Relaxed structures from a DFT study of the aqueous cleavage of the Si-O bond of Si(CH2SiH3)(OH)2-OSiH3 (a cluster model of a low-k film or a silane's monolayer) by HF; 3 further explicit waters

They can include metastable forms and fragments. Learned potentials proposed many of the starting structures.

The reactants' complex (1 C, 1 F, 17 H, 6 O and 3 Si atoms, singlet), relaxed in B3LYP-D4 in a continuum of water:
28
pbc="F F F"
O 0.126 -0.852 -1.322
Si -0.585 -0.719 0.152
O -1.437 0.691 0.239
C -1.621 -2.216 0.444
Si -0.745 -3.874 0.426
O 0.531 -0.618 1.345
Si 2.083 -0.373 1.821
F 0.786 1.503 -2.475
O 1.766 2.78 -0.761
O 0.089 2.74 1.24
O -1.897 1.958 -2.076
H 0.434 -0.035 -1.774
H -2.441 1.491 -2.73
H -2.427 -2.241 -0.312
H -2.11 -2.104 1.428
H -1.697 -4.973 0.736
H 0.343 -3.909 1.437
H -0.146 -4.147 -0.906
H 2.843 0.343 0.767
H 2.079 0.434 3.063
H 2.73 -1.681 2.086
H 1.266 2.106 -1.662
H 1.134 2.792 0.033
H 2.58 2.345 -0.455
H -0.545 2.033 0.965
H -0.437 3.553 1.298
H -1.726 1.116 -0.615
H -0.974 1.859 -2.393

The products' complex (1 C, 1 F, 17 H, 6 O and 3 Si atoms, singlet), relaxed in B3LYP-D4 in a continuum of water:
28
pbc="F F F"
O -0.508 -0.767 0.309
Si -1.634 -0.399 -0.823
O -1.111 -0.659 -2.338
C -2.209 1.326 -0.575
Si -2.801 1.805 1.141
O 1.486 0.96 0.889
Si 1.373 2.432 1.639
F -2.892 -1.402 -0.566
O 0.459 -2.79 -2.685
O 1.29 -2.689 -0.07
O 3.344 -1.022 0.487
H 0.092 -1.56 0.201
H -0.526 -1.447 -2.53
H -3.028 1.528 -1.288
H -1.377 2 -0.846
H -1.723 1.61 2.144
H -3.206 3.233 1.165
H -3.967 0.978 1.547
H 0.956 2.291 3.056
H 2.728 3.025 1.574
H 0.401 3.309 0.939
H 3.894 -0.812 -0.284
H 0.686 0.398 0.732
H 0.866 -2.845 -1.787
H 1.312 -3.47 0.505
H 1.199 -2.645 -3.294
H 2.784 -0.222 0.63
H 2.115 -2.168 0.128

An intermediate (1 C, 1 F, 17 H, 6 O and 3 Si atoms, singlet), relaxed in B3LYP-D4 in a continuum of water:
28
pbc="F F F"
O -0.212 -0.494 -0.939
Si 0.419 0.591 0.214
O -0.068 0.365 1.843
C 1.766 1.816 -0.226
Si 2.204 1.82 -2.041
O -0.899 1.697 -0.067
Si -2.201 1.797 -1.035
F 1.672 -0.656 0.563
O -2.192 -2.13 0.119
O -0.888 -2.027 2.332
O 1.381 -3.034 1.718
H 0.38 -1.239 -1.119
H -0.793 0.968 2.071
H 2.691 1.6 0.333
H 1.438 2.836 0.031
H 1.033 2.184 -2.882
H 3.286 2.8 -2.337
H 2.682 0.484 -2.487
H -3.185 0.708 -0.779
H -2.883 3.092 -0.772
H -1.847 1.754 -2.479
H 1.61 -2.213 1.217
H -3.057 -1.689 0.14
H -1.595 -1.507 -0.364
H -1.495 -2.154 1.512
H -0.571 -1.054 2.24
H 1.358 -3.745 1.058
H -0.035 -2.568 2.138

An intermediate (1 C, 1 F, 17 H, 6 O and 3 Si atoms, singlet), relaxed in B3LYP-D4 in a continuum of water:
28
pbc="F F F"
O 0.066 0.289 2.383
Si 1.001 0.657 1.048
O 1.872 -0.568 0.302
C 0.74 2.26 0.137
Si -0.587 3.352 0.873
O -0.553 -0.108 0.101
Si -1.852 -0.936 0.782
F 2.325 1.18 1.983
O 1.103 -3.094 -0.415
O -0.487 -0.084 -2.442
O -0.121 -2.718 -2.818
H 0.487 0.446 3.24
H 2.813 -0.574 0.533
H 0.462 2.068 -0.912
H 1.682 2.833 0.132
H -1.915 2.687 0.843
H -0.276 3.692 2.288
H -0.703 4.63 0.119
H -2.685 -0.03 1.596
H -2.633 -1.419 -0.382
H -1.379 -2.091 1.572
H -0.509 -0.073 -0.93
H 0.548 -3.452 0.294
H 1.348 -2.183 -0.118
H -0.344 -1.044 -2.673
H 0.297 0.386 -2.767
H -0.974 -3.177 -2.833
H 0.275 -2.929 -1.932

An intermediate (1 C, 1 F, 17 H, 6 O and 3 Si atoms, singlet), relaxed in B3LYP-D4 in a continuum of water:
28
pbc="F F F"
O 0.238 1.062 0.603
Si -0.124 -0.795 0.186
O -1.732 -0.456 0.549
C 1.09 -1.292 1.51
Si 2.857 -1.386 0.902
O 0.42 -0.403 -1.336
Si 0.432 -1.14 -2.805
F -0.501 -2.41 -0.271
O -3.017 1.44 -1.012
O -0.672 2.806 -1.171
O -0.649 1.908 2.971
H -0.087 1.38 1.492
H -2.301 -1.239 0.495
H 0.822 -2.287 1.901
H 1.07 -0.582 2.352
H 3.77 -1.841 1.986
H 3.339 -0.062 0.432
H 2.984 -2.346 -0.226
H -0.941 -1.507 -3.233
H 1.282 -2.356 -2.796
H 0.994 -0.168 -3.774
H -2.609 0.735 -0.454
H -1.566 2.385 -1.26
H -3.306 0.986 -1.819
H -0.251 2.699 -2.038
H -0.059 1.734 -0.083
H -1.456 1.426 3.212
H -0.024 1.712 3.688
